Relaxed surfaces of Be3FeTa6Mo2 (P-3m1)

Miller indices refer to the conventional cell with roughly a = 4.3 Å, c = 10.7 Å. A slab's termination, or an adsorbate's site, needn't be the most stable one. Unless it was free, the lattice is the bulk crystal's, which may come from another functional.

A (11-20) slab (18 Be, 6 Fe, 12 Mo and 36 Ta atoms), relaxed in r2SCAN with the first 24 atoms held:
72
Lattice="7.6261 0 0 -0.0119 10.7612 0 0 0 25.906" pbc="T T F"
Be 3.813 0 11.852
Ta 6.355 0.894 11.852
Mo 1.271 1.838 11.852
Ta 3.813 2.79 11.852
Be 6.354 3.521 11.852
Ta 1.269 4.564 11.852
Fe 3.807 5.381 11.852
Ta 6.345 6.197 11.852
Be 1.26 7.24 11.852
Ta 3.801 7.971 11.852
Mo 6.344 8.923 11.852
Ta 1.259 9.867 11.852
Be 0 0 14.054
Ta 2.542 0.894 14.054
Mo 5.084 1.838 14.054
Ta 0 2.79 14.054
Be 2.541 3.521 14.054
Ta 5.082 4.564 14.054
Fe -0.006 5.381 14.054
Ta 2.532 6.197 14.054
Be 5.073 7.24 14.054
Ta 7.614 7.971 14.054
Mo 2.53 8.923 14.054
Ta 5.072 9.867 14.054
Ta 6.409 0.877 7.44
Ta 3.812 2.814 7.437
Ta 3.802 7.947 7.437
Ta 1.205 9.884 7.44
Mo 1.3 1.846 7.518
Ta 1.357 4.51 7.466
Ta 6.257 6.251 7.466
Mo 6.314 8.915 7.518
Be 3.813 0 7.589
Be 6.406 3.566 7.597
Be 1.208 7.195 7.597
Fe 3.807 5.381 7.764
Ta 2.53 0.896 9.62
Mo 5.089 1.836 9.618
Ta 0.035 2.764 9.635
Be 2.588 3.525 9.631
Fe -0.006 5.381 9.556
Be 5.026 7.236 9.631
Ta 7.579 7.997 9.635
Mo 2.525 8.925 9.618
Ta 5.084 9.865 9.62
Be 0 0 9.654
Ta 5.102 4.558 9.665
Ta 2.513 6.203 9.665
Ta 1.289 4.558 16.241
Ta 6.325 6.203 16.241
Be 3.813 0 16.252
Ta 6.343 0.896 16.286
Mo 1.276 1.836 16.288
Ta 3.848 2.764 16.271
Be 6.401 3.525 16.275
Fe 3.807 5.381 16.35
Be 1.213 7.236 16.275
Ta 3.766 7.997 16.271
Mo 6.338 8.925 16.288
Ta 1.271 9.865 16.286
Fe -0.006 5.381 18.142
Be 0 0 18.317
Be 2.594 3.565 18.309
Be 5.02 7.196 18.309
Mo 5.113 1.846 18.388
Ta 5.17 4.51 18.44
Ta 2.444 6.251 18.44
Mo 2.501 8.915 18.388
Ta 2.596 0.877 18.466
Ta -0.001 2.814 18.469
Ta 7.615 7.947 18.469
Ta 5.018 9.884 18.466

A (01-14) slab (18 Be, 6 Fe, 12 Mo and 36 Ta atoms), relaxed in r2SCAN with the first 24 atoms held:
72
Lattice="4.4024 0 0 0 18.676 0 0 0 26.0521" pbc="T T F"
Ta 2.201 4.747 11.844
Be 0 0.022 11.928
Ta 2.201 1.577 11.929
Mo 0 3.159 11.89
Ta 2.201 7.848 11.86
Fe 0 9.36 11.928
Be 0 12.513 11.876
Ta 2.201 17.144 11.926
Be 0 6.208 11.979
Ta 2.201 10.873 11.995
Ta 2.201 13.974 12.011
Mo 0 15.562 11.965
Ta 0 7.863 14.041
Ta 0 1.585 14.123
Be 2.201 3.139 14.125
Ta 0 4.693 14.126
Mo 2.201 6.276 14.087
Ta 0 10.964 14.057
Fe 2.201 12.477 14.125
Be 2.201 15.63 14.073
Mo 2.201 0.002 14.162
Be 2.201 9.324 14.177
Ta 0 13.99 14.192
Ta 0 17.09 14.208
Ta 2.201 1.695 7.514
Ta 2.201 10.856 7.512
Ta 2.201 14.025 7.529
Ta 2.201 17.115 7.507
Ta 2.201 4.635 7.57
Be 0 6.274 7.609
Mo 0 15.58 7.569
Be 0 0.013 7.662
Fe 0 3.185 7.714
Ta 2.201 7.753 7.676
Mo 0 9.296 7.668
Be 0 12.395 7.741
Ta 0 1.642 9.637
Mo 2.201 0.062 9.664
Ta 0 4.711 9.656
Fe 2.201 6.14 9.667
Be 2.201 9.425 9.686
Mo 2.201 12.425 9.735
Ta 0 14.036 9.692
Ta 0 17.118 9.691
Be 2.201 3.114 9.765
Ta 0 7.753 9.796
Ta 0 10.838 9.802
Be 2.201 15.551 9.754
Ta 2.201 11 16.25
Be 0 0.047 16.288
Be 0 6.286 16.298
Mo 0 9.413 16.318
Ta 2.201 14.085 16.256
Ta 2.201 1.521 16.415
Mo 0 3.101 16.388
Ta 2.201 4.719 16.362
Ta 2.201 7.802 16.36
Be 0 12.412 16.365
Fe 0 15.703 16.386
Ta 2.201 17.128 16.397
Be 2.201 9.443 18.31
Fe 2.201 18.652 18.338
Be 2.201 3.149 18.39
Mo 2.201 12.542 18.384
Ta 0 14.085 18.373
Be 2.201 15.565 18.443
Ta 0 1.467 18.538
Ta 0 4.723 18.546
Mo 2.201 6.258 18.483
Ta 0 7.813 18.522
Ta 0 10.982 18.539
Ta 0 17.203 18.484

A (0001) slab (6 Be, 2 Fe, 4 Mo and 12 Ta atoms), relaxed in r2SCAN with the first 10 atoms held:
24
Lattice="4.4024 0 0 0 7.6261 0 0 0 24.6187" pbc="T T F"
Be 2.201 3.801 10.971
Be 0 7.614 10.971
Ta 0 2.53 11.866
Ta 2.201 6.343 11.866
Mo 2.201 1.259 12.809
Mo 0 5.072 12.809
Ta 2.201 3.801 13.762
Ta 0 7.614 13.762
Be 0 2.529 14.493
Be 2.201 6.342 14.493
Be 2.201 1.266 7.67
Be 0 5.079 7.67
Ta 2.201 3.806 8.196
Ta 0 7.62 8.196
Mo 0 2.535 9.008
Mo 2.201 6.348 9.008
Ta 2.201 1.26 10.058
Ta 0 5.073 10.058
Ta 2.201 1.265 15.626
Ta 0 5.078 15.626
Fe 2.201 3.806 16.239
Fe 0 7.619 16.239
Ta 0 2.55 17.004
Ta 2.201 6.363 17.004

A (10-10) slab (12 Be, 4 Fe, 8 Mo and 24 Ta atoms, net moment 0.2 μB), relaxed in r2SCAN with the first 16 atoms held:
48
Lattice="4.4024 0 0 0 10.7612 0 0 0 28.8867" pbc="T T F"
Ta 0 0.9 12.536
Be 0 3.527 12.534
Ta 0 6.203 12.54
Mo 0 8.929 12.539
Mo 2.201 1.845 13.806
Ta 2.201 4.571 13.804
Be 2.201 7.247 13.811
Ta 2.201 9.874 13.809
Be 0 0.008 15.079
Ta 0 2.799 15.076
Fe 0 5.389 15.079
Ta 0 7.979 15.082
Ta 2.201 0.904 16.349
Be 2.201 3.531 16.347
Ta 2.201 6.207 16.353
Mo 2.201 8.933 16.352
Ta 0 8 7.507
Ta 0 2.684 7.629
Be 0 0.079 7.709
Fe 0 5.523 7.745
Ta 2.201 0.988 8.601
Ta 2.201 6.305 8.638
Mo 2.201 8.965 8.715
Be 2.201 3.596 8.794
Mo 0 1.844 10.005
Ta 0 4.572 9.966
Be 0 7.197 9.958
Ta 0 9.818 9.978
Fe 2.201 5.394 11.144
Be 2.201 0.06 11.231
Ta 2.201 2.795 11.324
Ta 2.201 7.987 11.285
Mo 0 1.833 17.612
Ta 0 4.562 17.621
Be 0 7.219 17.634
Ta 0 9.872 17.612
Fe 2.201 5.458 18.817
Be 2.201 0.05 18.901
Ta 2.201 2.76 18.949
Ta 2.201 8.088 18.918
Ta 0 0.845 20.185
Be 0 3.485 20.22
Ta 0 6.202 20.198
Mo 0 8.947 20.183
Ta 2.201 4.6 21.143
Be 2.201 7.149 21.189
Mo 2.201 1.784 21.324
Ta 2.201 9.968 21.397

A (11-21) slab (30 Be, 10 Fe, 20 Mo and 60 Ta atoms), relaxed in r2SCAN with the first 46 atoms held:
120
Lattice="7.6261 0 0 -0.0239 21.968 0 0 0 26.0412" pbc="T T F"
Ta 6.345 4.748 11.028
Ta 2.52 15.732 11.028
Be 1.26 5.769 11.237
Be 5.061 16.754 11.237
Ta 3.801 6.486 11.383
Ta 7.602 17.47 11.383
Mo 6.344 7.419 11.574
Mo 2.519 18.403 11.574
Ta 1.259 8.343 11.763
Ta 5.06 19.327 11.763
Be 3.801 9.22 11.942
Be 7.602 20.204 11.942
Ta 6.343 10.096 12.122
Ta 2.518 21.08 12.122
Mo 5.084 0.036 12.311
Mo 1.259 11.02 12.311
Ta 0 0.969 12.501
Ta 3.801 11.953 12.501
Be 2.541 1.686 12.648
Be 6.342 12.67 12.648
Ta 5.082 2.707 12.857
Ta 1.257 13.691 12.857
Fe 7.62 3.507 13.021
Fe 3.795 14.491 13.021
Ta 2.532 4.307 13.184
Ta 6.333 15.291 13.184
Be 5.073 5.328 13.393
Be 1.248 16.312 13.393
Ta 7.614 6.045 13.54
Ta 3.789 17.029 13.54
Mo 2.53 6.978 13.731
Mo 6.332 17.962 13.731
Ta 5.072 7.902 13.92
Ta 1.247 18.886 13.92
Be 7.614 8.778 14.099
Be 3.789 19.762 14.099
Ta 2.53 9.655 14.278
Ta 6.331 20.639 14.278
Mo 5.072 10.579 14.467
Mo 1.247 21.563 14.467
Ta 3.813 0.528 14.658
Ta -0.012 11.512 14.658
Be 6.354 1.244 14.805
Be 2.529 12.228 14.805
Ta 1.269 2.266 15.013
Ta 5.07 13.25 15.013
Ta 1.114 9.308 7.712
Be 3.832 10.347 7.88
Ta 6.44 10.892 7.925
Mo 1.338 11.918 8.116
Mo 5.252 1.141 8.217
Ta 3.86 12.908 8.21
Ta 0.041 1.948 8.263
Be 6.485 13.562 8.493
Ta 1.381 14.518 8.535
Be 2.665 2.78 8.639
Ta 5.147 3.607 8.576
Ta 2.466 5.288 8.882
Ta 6.26 16.204 8.878
Fe 0.043 4.369 9.019
Fe 3.815 15.335 9.021
Be 5.082 6.165 9.245
Ta 0.001 7.035 9.173
Be 1.2 17.099 9.212
Ta 3.803 17.906 9.228
Mo 2.539 7.901 9.441
Ta 5.232 8.793 9.419
Mo 6.303 18.773 9.484
Ta 1.226 19.726 9.595
Be 0.01 9.767 9.936
Be 3.795 20.597 9.914
Ta 6.42 21.503 9.883
Ta 2.573 10.509 9.969
Mo 5.134 11.472 10.147
Mo 1.306 0.483 10.155
Ta 3.87 1.387 10.346
Ta 0.059 12.438 10.371
Be 6.361 2.102 10.457
Be 2.61 13.109 10.467
Ta 1.281 3.119 10.732
Ta 5.115 14.139 10.724
Fe -0.004 14.988 10.736
Fe 3.798 3.959 10.77
Fe 3.792 3.011 15.304
Ta 6.3 3.859 15.317
Fe -0.009 14.039 15.271
Ta 2.508 14.879 15.309
Be 1.179 4.889 15.573
Be 5.054 15.896 15.584
Ta 3.73 5.56 15.67
Ta 7.545 16.611 15.696
Mo 6.281 6.525 15.895
Mo 2.483 17.515 15.887
Ta 1.216 7.488 16.071
Be 3.778 8.231 16.106
Be 7.596 19.369 16.127
Ta 4.971 18.463 16.159
Ta 2.539 20.24 16.446
Ta 6.184 9.204 16.621
Mo 1.25 10.097 16.6
Mo 5.088 21.194 16.557
Ta 7.612 0.092 16.813
Be 2.589 0.899 16.829
Be 6.334 11.831 16.797
Ta 3.789 10.963 16.868
Fe 7.601 2.662 17.021
Fe 3.746 13.628 17.022
Ta 5.156 1.795 17.162
Ta 1.323 12.71 17.159
Be 1.123 15.217 17.401
Ta 2.409 3.481 17.507
Be 4.93 4.438 17.549
Ta 6.267 14.39 17.464
Ta 7.556 5.09 17.831
Ta 3.748 16.049 17.778
Mo 6.162 16.856 17.823
Mo 2.452 6.081 17.925
Ta 4.975 7.108 18.116
Be 7.584 7.651 18.161
Ta 2.673 8.689 18.33

A (01-13) slab (24 Be, 8 Fe, 16 Mo and 48 Ta atoms), relaxed in r2SCAN with the first 36 atoms held:
96
Lattice="8.8056 0 0 2.1922 15.7002 0 0 0 25.0147" pbc="T T F"
Ta 2.193 10.722 10.725
Ta 6.596 10.722 10.725
Be 4.394 12.362 10.837
Be 8.797 12.362 10.837
Ta 2.192 13.788 11.175
Ta 6.595 13.788 11.175
Mo 4.394 15.366 11.353
Mo 8.797 15.366 11.353
Ta 4.403 1.238 11.537
Ta 8.806 1.238 11.537
Be 2.202 2.776 11.757
Be 6.605 2.776 11.757
Ta 4.403 4.314 11.977
Ta 8.806 4.314 11.977
Mo 2.202 5.887 12.161
Mo 6.604 5.887 12.161
Ta 4.403 7.465 12.338
Ta 8.806 7.465 12.338
Be 2.201 8.891 12.677
Be 6.604 8.891 12.677
Ta 4.402 10.531 12.788
Ta 8.805 10.531 12.788
Fe 2.197 12.014 13.063
Fe 6.6 12.014 13.063
Ta 4.395 13.498 13.338
Ta 8.798 13.498 13.338
Be 2.193 15.138 13.45
Be 6.596 15.138 13.45
Ta 2.202 0.864 13.789
Ta 6.605 0.864 13.789
Mo 4.404 2.442 13.966
Mo 8.806 2.442 13.966
Ta 2.202 4.014 14.15
Ta 6.605 4.014 14.15
Be 4.404 5.552 14.37
Be 8.806 5.552 14.37
Be 2.194 3.595 7.681
Be 6.597 3.595 7.681
Ta 4.396 5.139 7.671
Ta 8.798 5.139 7.671
Fe 2.185 6.461 8.096
Fe 6.588 6.461 8.096
Ta 4.393 7.95 8.092
Ta 8.796 7.95 8.092
Be 2.195 9.568 8.386
Be 6.598 9.568 8.386
Ta 4.391 11.038 8.611
Ta 8.794 11.038 8.611
Mo 2.19 12.555 8.841
Mo 6.593 12.555 8.841
Ta 4.394 14.117 8.919
Ta 8.797 14.117 8.919
Ta 2.2 1.477 9.329
Ta 6.603 1.477 9.329
Be 2.19 15.603 9.346
Be 6.593 15.603 9.346
Mo 4.398 3.106 9.488
Mo 8.801 3.106 9.488
Ta 2.197 4.652 9.78
Ta 6.6 4.652 9.78
Be 4.402 6.155 10.058
Be 8.804 6.155 10.058
Ta 2.201 7.745 10.193
Ta 6.603 7.745 10.193
Fe 4.402 9.148 10.372
Fe 8.805 9.148 10.372
Ta 2.202 7.077 14.618
Ta 6.605 7.077 14.618
Mo 4.404 8.682 14.807
Mo 8.807 8.682 14.807
Ta 2.201 10.256 14.927
Ta 6.604 10.256 14.927
Be 4.401 11.611 15.212
Be 8.804 11.611 15.212
Ta 2.202 13.372 15.413
Ta 6.604 13.372 15.413
Fe 4.395 14.938 15.609
Fe 8.798 14.938 15.609
Ta 4.404 0.579 15.965
Ta 8.807 0.579 15.965
Be 2.205 2.198 15.973
Be 6.607 2.198 15.973
Ta 4.404 3.723 16.361
Ta 8.807 3.723 16.361
Mo 2.204 5.238 16.483
Mo 6.607 5.238 16.483
Ta 4.405 6.763 16.754
Ta 8.808 6.763 16.754
Be 2.203 8.425 16.772
Be 6.606 8.425 16.772
Ta 4.404 9.935 17.199
Ta 8.806 9.935 17.199
Mo 2.204 11.451 17.231
Mo 6.607 11.451 17.231
Ta 4.407 12.968 17.302
Ta 8.81 12.968 17.302
